Relaxed structures from a DFT study of Cu on Si's site in Si2N2O (Cmc21)

They can include metastable forms and reference structures, such as a clean host or a free molecule. Learned potentials proposed many of the starting structures, and made any amorphous part.

A periodic cell (CuN64O32Si63, charge -3), relaxed in DD-r2SCAN (31.1% exact exchange):
160
Lattice="-4.4162 -8.2106 -9.6588 4.4162 8.2106 -9.6588 13.2486 2.7369 0" pbc="T T T"
N 1.956 -0.672 -17.668
N 11.307 2.078 -17.651
N 6.325 2.04 -17.644
O 13.262 3.857 -17.154
O 8.823 1.142 -17.117
Si 1.577 0.821 -16.905
Si 7.256 0.819 -16.897
Si 10.393 0.838 -16.894
Si 11.698 3.572 -16.894
N 2.468 -2.056 -15.258
N 2.459 3.425 -15.259
N 1.934 0.678 -15.25
N 6.872 0.664 -15.234
N 10.768 0.7 -15.234
N 6.355 3.404 -15.226
N 11.34 3.424 -15.231
O 4.393 1.612 -14.757
O 0.005 -1.138 -14.696
O 8.838 -1.117 -14.733
O 8.855 4.274 -14.693
Si 1.578 -0.815 -14.455
Si 7.27 -0.833 -14.486
Si 10.401 -0.799 -14.478
Si 2.828 1.929 -14.489
Si 5.952 1.911 -14.491
Si 11.691 1.921 -14.462
Si 7.293 4.632 -14.469
Si 10.408 4.642 -14.468
N 2.462 -3.411 -12.862
N 2.446 2.098 -12.856
N 6.363 -3.436 -12.835
N 1.988 -0.662 -12.827
N 6.908 -0.709 -12.819
N 10.745 -0.66 -12.809
N 6.294 2.034 -12.819
N 11.244 2.06 -12.825
N 6.922 4.764 -12.799
N 10.784 4.795 -12.811
N 15.182 7.552 -12.823
O 4.438 -1.614 -12.534
O 8.766 1.148 -12.427
O 13.235 3.819 -12.438
O -0.001 -4.332 -12.296
O 4.416 3.892 -12.34
O 8.843 6.601 -12.293
Si 1.573 -4.616 -12.054
Si 5.94 -1.936 -12.103
Si 7.232 0.804 -12.086
Si 10.311 0.838 -12.064
Si 5.964 3.549 -12.072
Si 11.707 3.531 -12.061
Si 2.849 3.562 -12.065
Si 7.273 6.288 -12.084
Si 10.409 6.286 -12.064
Si -1.563 -4.613 -12.049
Si 2.895 -1.917 -12.046
Si 1.555 0.821 -12.033
N -1.972 -4.765 -10.397
N 1.953 -4.808 -10.402
N 6.963 -4.77 -10.407
N 2.809 -2.152 -10.448
N 6.249 -2.077 -10.418
N 6.885 0.659 -10.415
N 10.452 0.716 -10.377
N 1.843 0.903 -10.449
N 6.354 3.404 -10.412
N 11.31 3.399 -10.411
N 2.573 3.516 -10.383
N 10.787 6.144 -10.402
N 6.896 6.151 -10.416
N 11.298 8.88 -10.405
N 15.166 8.935 -10.403
O -0.264 -1.517 -10.241
O -0.015 -6.592 -9.905
O 8.75 -1.275 -9.855
O 4.407 1.624 -9.868
O 8.833 4.349 -9.914
O 4.423 7.06 -9.878
O 13.269 7.102 -9.896
O 4.468 -4.136 -9.753
Si -1.578 -6.271 -9.667
Si 1.557 -6.284 -9.659
Si 2.925 -3.561 -9.653
Si 7.202 -0.859 -9.66
Si 10.295 -0.818 -9.658
Si 11.667 1.818 -9.727
Si 2.809 1.927 -9.661
Si 5.96 1.904 -9.657
Si 7.271 4.647 -9.671
Si 10.409 4.627 -9.667
Si 5.988 7.393 -9.667
Si 11.7 7.385 -9.657
Si 14.84 7.417 -9.654
Si 16.11 10.144 -9.655
Si 5.965 -3.597 -9.64
Cu 1.493 -0.856 -9.602
N -1.942 -6.143 -8.003
N 2.522 -3.451 -7.965
N 6.395 -3.392 -7.989
N 6.858 -0.668 -7.992
N 10.732 -0.678 -8.003
N 2.483 2.073 -7.967
N 6.361 2.066 -8
N 11.329 2.053 -8.019
N 6.903 4.798 -8.006
N 10.745 4.778 -7.998
N 11.325 7.521 -7.992
N 15.191 7.557 -7.982
N 1.802 -0.716 -7.679
O -0.003 -4.346 -7.464
O 4.4 -1.629 -7.468
O 8.828 1.134 -7.457
O 4.422 3.899 -7.472
O 8.841 6.615 -7.478
O 13.231 4.001 -7.412
Si -1.571 -4.634 -7.258
Si 10.408 0.838 -7.257
Si 11.707 3.548 -7.265
Si 5.98 3.563 -7.25
Si 1.575 -4.641 -7.244
Si 2.803 -1.905 -7.231
Si 5.948 -1.913 -7.234
Si 1.541 0.813 -7.217
Si 7.261 0.823 -7.242
Si 2.853 3.558 -7.238
Si 7.274 6.298 -7.248
Si 10.405 6.278 -7.249
N 6.342 -2.061 -5.567
N 6.879 0.679 -5.577
N 10.776 0.679 -5.586
N 6.366 3.411 -5.596
N 11.304 3.392 -5.593
N 2.504 3.457 -5.558
N 10.787 6.134 -5.588
N 2.551 -2.078 -5.51
N 1.884 0.757 -5.495
O 8.823 -1.118 -5.06
O 4.411 1.626 -5.053
O 8.833 4.343 -5.092
O 0.017 -1.157 -5.029
Si 1.594 -0.811 -4.865
Si 7.256 -0.819 -4.823
Si 10.394 -0.815 -4.829
Si 2.844 1.948 -4.802
Si 5.974 1.929 -4.822
Si 11.706 1.908 -4.833
Si 10.4 4.631 -4.841
Si 7.265 4.661 -4.836
N 1.954 -0.679 -3.167
N 6.892 -0.671 -3.158
N 6.346 2.071 -3.16
N 11.318 2.063 -3.165
N 2.5 2.088 -3.131
O 13.268 3.873 -2.677
O 8.824 1.145 -2.65
Si 1.584 0.825 -2.431
Si 7.257 0.836 -2.408
Si 10.392 0.837 -2.412
Si 11.71 3.561 -2.419
N 1.931 0.686 -0.756

A periodic cell (CuN64O32Si63, charge -1, net moment 2 μB), relaxed in r2SCAN:
160
Lattice="-4.4423 -8.2515 -9.7119 4.4423 8.2515 -9.7119 13.327 2.7505 0" pbc="T T T"
N 11.39 2.07 -17.75
N 1.929 -0.684 -17.747
N 6.394 2.071 -17.746
O 8.897 1.156 -17.26
O 13.329 3.914 -17.226
Si 1.574 0.828 -16.983
Si 7.329 0.828 -16.997
Si 10.467 0.825 -16.996
Si 11.754 3.579 -16.982
N 2.499 -2.069 -15.318
N 1.984 0.684 -15.322
N 6.984 0.693 -15.316
N 10.842 0.672 -15.331
N 2.519 3.428 -15.313
N 11.372 3.427 -15.32
N 6.385 3.45 -15.322
O 0.013 -1.142 -14.864
O 4.489 1.585 -14.905
O 8.88 4.353 -14.92
O 8.89 -1.171 -14.817
Si 1.572 -0.815 -14.565
Si 7.324 -0.825 -14.563
Si 10.461 -0.827 -14.565
Si 2.933 1.918 -14.575
Si 6.04 1.932 -14.58
Si 11.768 1.926 -14.556
Si 7.335 4.688 -14.585
Si 10.445 4.672 -14.561
N 2.498 -3.435 -12.89
N 6.382 -3.434 -12.89
N 1.96 -0.68 -12.899
N 6.946 -0.677 -12.89
N 10.8 -0.707 -12.881
N 11.437 1.962 -12.898
N 2.719 2.052 -12.878
N 6.378 2.078 -12.897
N 7.004 4.826 -12.899
N 10.681 4.853 -12.912
N 15.279 7.549 -12.883
O 13.534 4.138 -12.739
O -0.006 -4.35 -12.387
O 4.446 -1.597 -12.392
O 8.881 1.162 -12.373
O 4.491 4.015 -12.372
O 8.868 6.774 -12.33
Si 1.622 0.88 -12.208
Si -1.578 -4.681 -12.134
Si 1.567 -4.674 -12.138
Si 2.872 -1.918 -12.144
Si 6.015 -1.92 -12.14
Si 7.313 0.836 -12.137
Si 10.456 0.825 -12.122
Si 2.938 3.589 -12.14
Si 6.046 3.602 -12.144
Cu 11.906 3.615 -12.097
Si 7.32 6.348 -12.134
Si 10.431 6.325 -12.13
N -1.943 -4.829 -10.458
N 1.936 -4.816 -10.463
N 6.933 -4.819 -10.467
N 2.502 -2.058 -10.47
N 6.376 -2.068 -10.466
N 1.911 0.697 -10.496
N 6.937 0.681 -10.465
N 2.526 3.439 -10.471
N 6.387 3.428 -10.465
N 6.913 6.178 -10.468
N 11.399 8.935 -10.458
N 15.265 8.932 -10.465
N 10.81 0.664 -10.442
N 10.814 6.184 -10.448
N 11.363 3.411 -10.312
O 0.006 -6.665 -9.953
O 4.435 -3.906 -9.96
O 8.876 -1.18 -9.954
O 8.865 4.372 -9.953
O 4.432 7.103 -9.965
O 13.331 7.085 -9.953
O -0.011 -1.197 -9.939
O 4.436 1.58 -9.949
Si -1.567 -6.338 -9.708
Si 1.578 -6.332 -9.708
Si 2.863 -3.569 -9.715
Si 6.007 -3.578 -9.71
Si 1.55 -0.817 -9.734
Si 7.309 -0.83 -9.711
Si 10.447 -0.841 -9.7
Si 2.858 1.916 -9.724
Si 6.007 1.92 -9.71
Si 11.742 1.907 -9.677
Si 7.302 4.678 -9.707
Si 10.444 4.664 -9.691
Si 6.002 7.423 -9.708
Si 11.755 7.411 -9.709
Si 14.903 7.415 -9.718
Si 16.189 10.176 -9.711
N 1.936 -0.669 -8.055
N -1.937 -6.191 -8.036
N 2.492 -3.423 -8.043
N 6.385 -3.434 -8.041
N 6.937 -0.68 -8.041
N 10.808 -0.704 -8.021
N 11.416 2.024 -7.979
N 2.488 2.07 -8.046
N 6.384 2.067 -8.035
N 6.935 4.822 -8.031
N 10.789 4.817 -7.999
N 11.389 7.567 -8.029
N 15.275 7.566 -8.044
O -0.001 -4.347 -7.539
O 4.438 -1.589 -7.549
O 8.884 1.151 -7.523
O 4.442 3.898 -7.532
O 13.312 3.92 -7.523
O 8.876 6.681 -7.522
Si -1.57 -4.681 -7.278
Si 1.572 -4.668 -7.285
Si 2.865 -1.908 -7.296
Si 6.009 -1.923 -7.286
Si 1.555 0.833 -7.29
Si 7.312 0.824 -7.278
Si 10.452 0.809 -7.259
Si 2.869 3.575 -7.287
Si 6.013 3.576 -7.279
Si 11.74 3.57 -7.279
Si 7.308 6.333 -7.277
Si 10.446 6.335 -7.271
N 2.496 -2.053 -5.619
N 6.385 -2.066 -5.625
N 1.932 0.686 -5.613
N 6.946 0.676 -5.603
N 10.811 0.669 -5.584
N 2.505 3.429 -5.609
N 6.381 3.429 -5.605
N 11.381 3.433 -5.596
N 10.816 6.197 -5.594
O -0.01 -1.162 -5.114
O 8.885 -1.166 -5.101
O 4.442 1.585 -5.101
O 8.881 4.343 -5.098
Si 1.559 -0.826 -4.86
Si 2.87 1.917 -4.856
Si 6.015 1.914 -4.851
Si 11.747 1.917 -4.853
Si 7.309 4.674 -4.853
Si 10.453 4.676 -4.853
Si 10.454 -0.85 -4.841
Si 7.311 -0.845 -4.845
N 1.915 -0.688 -3.184
N 6.942 -0.683 -3.173
N 2.503 2.057 -3.18
N 6.385 2.067 -3.176
N 11.39 2.06 -3.176
O 8.89 1.151 -2.681
O 13.322 3.917 -2.667
Si 1.565 0.824 -2.427
Si 7.316 0.82 -2.426
Si 10.459 0.815 -2.428
Si 11.751 3.576 -2.427
N 1.941 0.678 -0.753

A periodic cell (CuN64O32Si63, charge -2, net moment 1 μB), relaxed in r2SCAN:
160
Lattice="-4.4423 -8.2515 -9.7119 4.4423 8.2515 -9.7119 13.327 2.7505 0" pbc="T T T"
N 1.922 -0.685 -17.744
N 6.402 2.077 -17.744
N 11.386 2.072 -17.745
O 8.903 1.153 -17.259
O 13.325 3.913 -17.214
Si 1.57 0.827 -16.976
Si 7.335 0.83 -16.997
Si 10.474 0.822 -16.983
Si 11.747 3.578 -16.957
N 2.501 -2.069 -15.315
N 2.007 0.683 -15.325
N 6.99 0.699 -15.316
N 10.851 0.661 -15.327
N 2.521 3.427 -15.311
N 11.359 3.425 -15.304
N 6.387 3.458 -15.319
O 8.881 4.363 -14.959
O 0.022 -1.122 -14.919
O 4.502 1.592 -14.907
O 8.886 -1.177 -14.842
Si 1.567 -0.809 -14.568
Si 7.327 -0.822 -14.567
Si 10.458 -0.833 -14.56
Si 2.944 1.918 -14.57
Si 6.051 1.939 -14.577
Si 7.35 4.694 -14.588
Si 11.779 1.924 -14.522
Si 10.442 4.685 -14.528
N 2.495 -3.433 -12.889
N 6.385 -3.431 -12.893
N 10.757 -0.758 -12.873
N 1.967 -0.681 -12.905
N 6.954 -0.674 -12.892
N 11.51 1.895 -12.891
N 2.748 2.048 -12.873
N 6.398 2.083 -12.897
N 7.023 4.833 -12.898
N 10.635 4.898 -12.909
N 15.29 7.549 -12.881
O 13.56 4.147 -12.806
O -0.015 -4.356 -12.388
O 4.45 -1.601 -12.393
O 8.907 1.152 -12.374
O 4.506 4.022 -12.369
O 8.844 6.856 -12.279
Si 1.61 0.887 -12.226
Si -1.591 -4.694 -12.137
Si 1.559 -4.669 -12.138
Si 2.872 -1.913 -12.147
Si 6.021 -1.917 -12.143
Si 7.343 0.84 -12.139
Si 10.504 0.82 -12.141
Si 2.951 3.586 -12.141
Si 6.063 3.608 -12.145
Cu 11.955 3.617 -12.055
Si 10.405 6.334 -12.139
Si 7.319 6.36 -12.126
N -1.943 -4.84 -10.456
N 1.93 -4.809 -10.462
N 6.924 -4.819 -10.47
N 2.505 -2.052 -10.472
N 6.379 -2.067 -10.468
N 1.906 0.7 -10.505
N 6.946 0.681 -10.469
N 2.532 3.441 -10.472
N 6.392 3.426 -10.464
N 6.891 6.172 -10.465
N 11.409 8.948 -10.455
N 15.265 8.933 -10.464
N 10.82 0.655 -10.443
N 10.796 6.204 -10.442
N 11.362 3.415 -10.283
O 4.433 -3.901 -9.957
O 4.423 7.112 -9.962
O 0.009 -6.668 -9.943
O -0.009 -1.213 -9.918
O 8.879 -1.189 -9.948
O 4.438 1.578 -9.947
O 8.862 4.388 -9.943
O 13.329 7.09 -9.948
Si -1.567 -6.343 -9.705
Si 1.582 -6.328 -9.706
Si 2.86 -3.562 -9.716
Si 6.007 -3.576 -9.707
Si 1.543 -0.812 -9.739
Si 7.314 -0.829 -9.713
Si 10.453 -0.84 -9.704
Si 2.856 1.913 -9.73
Si 6.012 1.918 -9.713
Si 11.74 1.918 -9.686
Si 7.303 4.68 -9.704
Si 10.453 4.668 -9.701
Si 5.995 7.42 -9.703
Si 11.747 7.413 -9.711
Si 14.902 7.415 -9.717
Si 16.18 10.18 -9.703
N 1.942 -0.664 -8.058
N 2.485 2.069 -8.051
N -1.939 -6.196 -8.034
N 2.487 -3.418 -8.044
N 6.389 -3.435 -8.043
N 6.933 -0.677 -8.047
N 10.807 -0.711 -8.019
N 11.419 2.016 -7.972
N 6.388 2.067 -8.037
N 6.931 4.823 -8.027
N 10.779 4.824 -7.993
N 11.388 7.573 -8.027
N 15.278 7.566 -8.045
O 4.44 -1.591 -7.553
O -0.001 -4.353 -7.536
O 8.886 1.145 -7.524
O 4.441 3.891 -7.53
O 13.308 3.921 -7.517
O 8.87 6.692 -7.519
Si -1.573 -4.686 -7.277
Si 1.574 -4.664 -7.281
Si 2.866 -1.903 -7.297
Si 6.014 -1.926 -7.285
Si 1.552 0.833 -7.292
Si 7.314 0.821 -7.278
Si 10.456 0.805 -7.261
Si 2.865 3.572 -7.286
Si 6.013 3.575 -7.279
Si 11.731 3.569 -7.292
Si 7.304 6.335 -7.274
Si 10.441 6.339 -7.272
N 6.395 -2.062 -5.636
N 2.494 -2.049 -5.621
N 1.931 0.682 -5.615
N 6.95 0.679 -5.604
N 10.807 0.666 -5.582
N 2.502 3.419 -5.61
N 6.381 3.429 -5.604
N 11.377 3.436 -5.601
N 10.806 6.204 -5.591
O -0.016 -1.161 -5.125
O 8.885 -1.161 -5.09
O 4.446 1.583 -5.105
O 8.879 4.341 -5.092
Si 1.552 -0.828 -4.862
Si 2.872 1.91 -4.857
Si 11.742 1.919 -4.86
Si 7.306 4.677 -4.852
Si 10.451 4.68 -4.856
Si 10.454 -0.853 -4.837
Si 7.306 -0.849 -4.839
Si 6.019 1.912 -4.85
N 1.888 -0.698 -3.183
N 6.932 -0.664 -3.173
N 2.516 2.034 -3.178
N 6.388 2.076 -3.176
N 11.393 2.062 -3.178
O 8.895 1.155 -2.68
O 13.32 3.925 -2.659
Si 1.563 0.817 -2.426
Si 7.318 0.826 -2.426
Si 10.463 0.814 -2.429
Si 11.75 3.577 -2.427
N 1.942 0.672 -0.752

A periodic cell (CuN64O32Si63, charge -3), relaxed in r2SCAN:
160
Lattice="-4.4423 -8.2515 -9.7119 4.4423 8.2515 -9.7119 13.327 2.7505 0" pbc="T T T"
N 1.955 -0.679 -17.762
N 6.357 2.046 -17.739
N 11.38 2.084 -17.746
O 13.337 3.896 -17.258
O 8.875 1.162 -17.222
Si 1.581 0.828 -16.999
Si 7.301 0.822 -16.99
Si 10.453 0.84 -16.987
Si 11.764 3.592 -16.987
N 2.49 -2.066 -15.34
N 1.938 0.684 -15.333
N 6.922 0.669 -15.316
N 10.824 0.703 -15.316
N 2.483 3.445 -15.341
N 6.384 3.422 -15.307
N 11.412 3.442 -15.314
O 0.004 -1.16 -14.792
O 8.89 -1.141 -14.822
O 4.421 1.6 -14.846
O 8.906 4.272 -14.784
Si 7.314 -0.839 -14.565
Si 10.461 -0.808 -14.558
Si 2.848 1.939 -14.571
Si 5.987 1.918 -14.57
Si 1.584 -0.821 -14.537
Si 11.762 1.929 -14.545
Si 7.338 4.651 -14.545
Si 10.464 4.663 -14.549
N 6.39 -3.452 -12.901
N 2.484 -3.431 -12.93
N 1.988 -0.667 -12.897
N 6.956 -0.713 -12.887
N 10.803 -0.669 -12.878
N 6.33 2.042 -12.887
N 2.468 2.108 -12.928
N 11.323 2.067 -12.895
N 6.971 4.784 -12.863
N 10.834 4.815 -12.88
N 15.265 7.587 -12.892
O 4.46 -1.6 -12.593
O 8.826 1.167 -12.483
O 13.308 3.858 -12.534
O -0.002 -4.336 -12.374
O 4.443 3.925 -12.42
O 8.892 6.653 -12.368
Si 5.973 -1.941 -12.165
Si -1.57 -4.639 -12.115
Si 1.579 -4.639 -12.12
Si 2.905 -1.925 -12.111
Si 1.553 0.832 -12.111
Si 7.281 0.809 -12.148
Si 10.383 0.841 -12.127
Si 2.868 3.582 -12.132
Si 5.998 3.566 -12.137
Si 11.776 3.552 -12.13
Si 7.315 6.32 -12.148
Si 10.465 6.318 -12.13
N -1.973 -4.791 -10.452
N 1.954 -4.832 -10.457
N 7.007 -4.792 -10.46
N 2.797 -2.155 -10.502
N 6.288 -2.084 -10.471
N 6.93 0.664 -10.468
N 1.821 0.927 -10.513
N 6.379 3.421 -10.464
N 11.391 3.419 -10.466
N 6.942 6.181 -10.469
N 10.84 6.175 -10.457
N 11.373 8.924 -10.46
N 15.244 8.981 -10.457
N 10.561 0.718 -10.435
N 2.599 3.536 -10.437
O -0.188 -1.483 -10.247
O -0.015 -6.648 -9.966
O 8.884 4.348 -9.978
O 13.348 7.116 -9.961
O 8.812 -1.276 -9.923
O 4.427 1.607 -9.939
O 4.446 7.077 -9.943
O 4.488 -4.156 -9.829
Si 11.78 1.833 -9.771
Si -1.586 -6.308 -9.719
Si 1.564 -6.321 -9.711
Si 2.934 -3.577 -9.708
Si 5.995 -3.614 -9.694
Si 7.253 -0.862 -9.712
Si 10.37 -0.819 -9.712
Si 2.822 1.932 -9.716
Si 5.986 1.909 -9.71
Si 10.469 4.645 -9.72
Si 7.314 4.665 -9.723
Si 6.018 7.426 -9.719
Si 11.771 7.416 -9.71
Si 14.926 7.449 -9.708
Si 16.204 10.192 -9.708
Cu 1.632 -0.787 -9.614
N 11.405 2.065 -8.057
N -1.948 -6.176 -8.045
N 2.546 -3.474 -8.007
N 6.415 -3.412 -8.029
N 6.907 -0.676 -8.033
N 10.794 -0.681 -8.043
N 2.504 2.073 -8.009
N 6.386 2.071 -8.041
N 6.95 4.818 -8.047
N 10.797 4.799 -8.039
N 11.399 7.555 -8.034
N 15.272 7.588 -8.025
N 1.765 -0.744 -7.693
O -0.001 -4.355 -7.517
O 4.418 -1.61 -7.521
O 8.879 1.156 -7.511
O 4.445 3.931 -7.523
O 13.305 4.046 -7.459
O 8.891 6.666 -7.529
Si -1.577 -4.656 -7.298
Si 1.584 -4.666 -7.283
Si 2.815 -1.917 -7.266
Si 5.974 -1.92 -7.274
Si 1.539 0.813 -7.257
Si 7.306 0.828 -7.283
Si 10.469 0.847 -7.297
Si 2.869 3.571 -7.278
Si 6.011 3.58 -7.29
Si 11.776 3.57 -7.301
Si 7.317 6.33 -7.288
Si 10.462 6.31 -7.289
N 6.367 -2.069 -5.596
N 6.928 0.683 -5.606
N 10.828 0.685 -5.613
N 6.393 3.428 -5.625
N 11.379 3.412 -5.617
N 2.525 3.472 -5.587
N 10.841 6.167 -5.616
N 2.576 -2.089 -5.532
N 1.883 0.76 -5.523
O 0.013 -1.186 -5.058
O 8.874 -1.146 -5.097
O 4.435 1.612 -5.09
O 8.884 4.347 -5.128
Si 1.599 -0.82 -4.891
Si 7.299 -0.827 -4.85
Si 10.452 -0.82 -4.856
Si 11.774 1.915 -4.857
Si 7.308 4.681 -4.863
Si 10.458 4.653 -4.865
Si 6.006 1.934 -4.848
Si 2.86 1.952 -4.828
N 1.953 -0.687 -3.181
N 6.938 -0.678 -3.174
N 6.374 2.078 -3.175
N 11.388 2.072 -3.178
N 2.522 2.092 -3.145
O 8.874 1.166 -2.675
O 13.344 3.911 -2.698
Si 1.589 0.828 -2.443
Si 7.3 0.839 -2.422
Si 10.45 0.843 -2.425
Si 11.777 3.581 -2.431
N 1.933 0.689 -0.757
